Relaxed surfaces of AgCuCdSiTe4 (I-4)

Miller indices refer to the conventional cell with roughly a = 6.3 Å, c = 12.2 Å. A slab's termination, or an adsorbate's site, needn't be the most stable one. Unless it was free, the lattice is the bulk crystal's, which may come from another functional.

A (103) slab (4 Ag, 4 Cd, 4 Cu, 4 Si and 16 Te atoms), relaxed in r2SCAN+rVV10 with the first 12 atoms held:
32
Lattice="6.2318 0 0 -3.1159 11.1127 0 0 0 27.6131" pbc="T T F"
Te 1.775 6.979 11.631
Cu 3.116 9.121 11.988
Te 1.507 11.037 12.49
Cd 0 2.254 12.831
Te 4.457 4.443 13.261
Ag 0 6.5 13.673
Te -1.507 8.782 13.94
Si 0 10.745 14.516
Te 1.775 1.737 15.001
Cu 3.116 3.879 15.358
Te 1.507 5.795 15.86
Cd 3.116 8.124 16.201
Te 1.452 8.352 7.378
Te 4.962 1.356 7.779
Si 2.462 10.218 8.524
Te 4.441 5.205 9.007
Cu -0.326 3.162 9.246
Cd -0.154 7.429 9.526
Ag 3.552 0.672 10.022
Te -1.756 9.895 9.964
Te 1.728 2.801 10.61
Si 3.12 4.885 11.131
Te 1.467 10.442 16.569
Te 4.799 3.448 17.253
Ag 0.43 1.19 17.358
Si -0.084 5.539 17.854
Cu -0.411 10.335 18.187
Te -1.204 7.81 18.33
Cd 2.584 2.835 18.933
Ag 2.984 6.603 19.434
Te 1.424 0.516 19.809
Te 1.026 4.983 20.055

A (103) slab (8 Ag, 8 Cd, 8 Cu, 8 Si and 32 Te atoms), relaxed in r2SCAN+rVV10 with the first 26 atoms held:
64
Lattice="11.5413 0 0 3.3649 12.0007 0 0 0 27.8799" pbc="T T F"
Si 10.582 0.269 11.412
Si 12.265 6.269 11.412
Te 1.429 0.992 11.898
Te 3.111 6.992 11.898
Cu 4.812 5.123 12.255
Cu 6.494 11.123 12.255
Te 5.409 0.154 12.757
Te 7.091 6.155 12.757
Cd 8.9 3.977 13.097
Cd 10.582 9.977 13.097
Te 11.487 5.095 13.528
Te 13.17 11.095 13.528
Ag 1.447 2.83 13.94
Ag 3.129 8.831 13.94
Te 4.051 3.666 14.207
Te 5.733 9.666 14.207
Si 5.535 1.684 14.782
Si 7.217 7.684 14.782
Te 7.923 2.407 15.268
Te 9.605 8.407 15.268
Cu 9.623 0.538 15.625
Cu 11.306 6.538 15.625
Te 11.903 1.569 16.127
Te 13.585 7.57 16.127
Cd 3.852 5.392 16.467
Cd 5.535 11.392 16.467
Te 3.131 1.179 7.56
Te 4.588 6.9 7.59
Te 10.137 11.497 7.859
Te 8.451 5.451 7.99
Ag 0.873 0.08 8.309
Si 6.145 5.505 8.826
Si 7.92 11.63 8.935
Te 12.245 4.911 9.274
Cu 11.364 9.981 9.387
Te 13.832 10.678 9.404
Cu 9.89 4.019 9.467
Cd 4.194 8.588 9.794
Cd 2.465 2.824 9.876
Te 5.294 3.625 10.242
Te 6.935 9.676 10.178
Ag 6.426 0.897 10.26
Ag 8.045 6.936 10.267
Te 8.954 2.148 10.821
Te 10.595 8.152 10.875
Te 4.83 0.397 16.842
Te 6.533 6.344 16.808
Te 10.44 5.054 17.519
Te 12.168 10.988 17.51
Ag 7.853 3.91 17.638
Ag 9.507 9.922 17.621
Si 12.108 3.207 18.115
Si 13.771 9.076 18.192
Cu 4.776 2.373 18.397
Cu 6.891 8.203 18.421
Te 4.719 9.653 18.581
Te 2.887 3.995 18.738
Cd 8.749 1.3 19.159
Cd 10.585 7.372 19.25
Ag 4.088 11.938 19.696
Te 6.689 2.936 19.882
Te 8.547 9.039 20.006
Te 11.208 2.257 20.281
Te 13.12 7.948 20.256

A (102) slab (5 Ag, 5 Cd, 5 Cu, 5 Si and 20 Te atoms), relaxed in r2SCAN+rVV10 with the first 8 atoms held:
40
Lattice="6.2318 0 0 0 17.3146 0 0 0 23.3532" pbc="T T F"
Te 1.609 4.219 11.526
Ag 3.116 1.929 11.708
Si 3.116 6.257 11.708
Cu 3.116 10.586 11.708
Cd 3.116 14.915 11.708
Te 1.341 17.146 11.705
Te 1.775 8.415 11.775
Te 1.507 12.563 11.827
Te 1.827 13.056 6.881
Te 1.17 4.379 6.991
Te 1.326 8.983 7.271
Te 1.378 17.103 7.507
Ag 2.387 6.561 8
Cd 2.578 2.327 8.067
Si 2.415 11.028 8.128
Cu 2.765 15.072 8.059
Cu 0.232 4.208 9.333
Ag 0.488 12.759 9.254
Te 4.844 14.952 9.432
Te 4.945 2.052 9.632
Te 4.564 6.064 9.616
Te 4.452 10.922 9.553
Si 6.172 17.136 9.556
Cd 6.075 8.416 9.652
Te 4.814 10.496 13.663
Cd 6.161 4.207 13.819
Te 4.462 6.429 13.856
Si 6.139 12.649 13.858
Cu 0.103 16.932 13.934
Te 4.702 1.679 13.972
Te 4.852 14.847 13.952
Ag 0.427 8.311 14.214
Si 2.633 1.866 15.289
Ag 2.539 14.819 15.347
Cd 2.625 10.212 15.446
Cu 2.542 6.194 15.466
Te 1.149 12.591 16.021
Te 1.623 3.954 16.132
Te 1.466 17.197 16.103
Te 1.503 8.073 16.698

A (101) slab (6 Ag, 6 Cd, 6 Cu, 6 Si and 24 Te atoms), relaxed in r2SCAN+rVV10 with the first 22 atoms held:
48
Lattice="7.4519 0 0 -2.2406 11.3217 0 0 0 30.997" pbc="T T F"
Te 3.782 3.643 12.016
Te -1.064 9.304 12.016
Cd 1.12 2.914 12.732
Cd 3.726 8.575 12.732
Te -0.196 5.291 13.597
Te 2.409 10.952 13.597
Cu 4.846 4.63 14.115
Cu 0 10.29 14.115
Te 0.952 1.038 14.872
Te 3.558 6.698 14.872
Si 5.967 0.684 15.498
Si 1.12 6.345 15.498
Te 4.789 2.885 15.977
Te -0.057 8.546 15.977
Ag 2.241 2.399 16.882
Ag 4.846 8.06 16.882
Te 1.176 4.843 17.548
Te 3.782 10.504 17.548
Cd 5.967 4.114 18.265
Cd 1.12 9.775 18.265
Te 2.044 0.83 19.129
Te 4.65 6.491 19.129
Te 5.134 9.814 7.902
Te 2.397 4.587 7.965
Cd 2.748 2.193 9.149
Te 6.089 5.599 9.062
Te 1.251 10.906 9.116
Cu 0.346 3.734 9.246
Cu 3.185 9.2 9.248
Si -1.195 10.664 9.884
Si 3.796 5.284 9.989
Te -0.111 1.622 10.52
Te 2.421 7.324 10.634
Ag 4.608 1.107 11.19
Ag -0.264 6.771 11.245
Cu 2.243 5.794 19.693
Cu 7.097 0.075 19.75
Te 5.869 2.25 20.409
Te 0.844 7.888 20.373
Si 3.391 2.102 20.987
Si 5.88 7.389 21.142
Te 4.403 9.492 21.481
Te 2.368 4.243 21.692
Ag -0.334 4.168 21.896
Ag 1.629 9.785 22.077
Cd -1.018 11.12 22.083
Te 3.418 0.845 23.237
Te 5.909 6.185 23.231

A (001) slab (6 Ag, 6 Cd, 6 Cu, 6 Si and 24 Te atoms), relaxed in r2SCAN+rVV10 with the first 28 atoms held:
48
Lattice="6.2318 0 0 0 12.4635 0 0 0 32.4285" pbc="T T F"
Te 1.775 1.507 11.751
Te 4.457 4.725 11.751
Te 1.775 7.739 11.751
Te 4.457 10.956 11.751
Ag 0 0 13.209
Cu 3.116 3.116 13.209
Ag 0 6.232 13.209
Cu 3.116 9.348 13.209
Te 4.725 1.775 14.668
Te 1.507 4.457 14.668
Te 4.725 8.007 14.668
Te 1.507 10.688 14.668
Cd 3.116 0 16.214
Si 0 3.116 16.214
Cd 3.116 6.232 16.214
Si 0 9.348 16.214
Te 1.341 1.609 17.76
Te 4.891 4.623 17.76
Te 1.341 7.84 17.76
Te 4.891 10.855 17.76
Cu 0 0 19.219
Ag 3.116 3.116 19.219
Cu 0 6.232 19.219
Ag 3.116 9.348 19.219
Te 4.623 1.341 20.677
Te 1.609 4.891 20.677
Te 4.623 7.572 20.677
Te 1.609 11.123 20.677
Ag 2.983 3.266 8.107
Cu 0.123 12.234 8.27
Te 4.527 7.593 8.543
Te 1.41 5.262 8.598
Te 1.979 10.775 8.587
Te 4.641 1.367 8.768
Cd 6.172 9.242 10.115
Cd 0.146 3.3 10.227
Si 3.169 6.314 10.161
Si 3.07 12.389 10.231
Si 3.063 0.082 22.192
Cd 0.152 9.185 22.217
Cd 6.172 3.214 22.305
Si 3.176 6.142 22.269
Te 4.456 10.944 23.666
Te 2.074 1.777 23.793
Te 4.491 4.817 23.886
Te 1.494 7.289 23.877
Cu 2.884 9.202 24.147
Ag 0.109 0.167 24.3

A (112) slab (3 Ag, 3 Cd, 3 Cu, 3 Si and 12 Te atoms), relaxed in r2SCAN+rVV10 with the first 12 atoms held:
24
Lattice="7.4519 0 0 0 8.813 0 0 0 25.0546" pbc="T T F"
Te 3.782 6.727 10.748
Te 7.395 4.217 10.754
Te 7.256 0.19 10.943
Te 3.558 2.086 11.053
Cu 4.846 0 11.763
Si 1.12 2.203 11.763
Ag 4.846 4.407 11.763
Cd 1.12 6.61 11.763
Te 1.176 2.321 14.301
Te 4.789 8.623 14.307
Te 4.65 4.596 14.497
Te 0.952 6.492 14.607
Te 2.783 8.558 6.996
Te 2.568 4.663 7.153
Te 6.199 6.416 7.225
Si 3.896 6.596 8.215
Cd 3.104 2.177 8.312
Cu 0.425 5.017 8.428
Ag 0.478 8.151 8.433
Cd 5.924 2.224 14.787
Cu 2.246 4.46 14.781
Ag 2.216 8.77 14.967
Si 5.986 6.63 15.563
Te 5.937 6.809 17.883
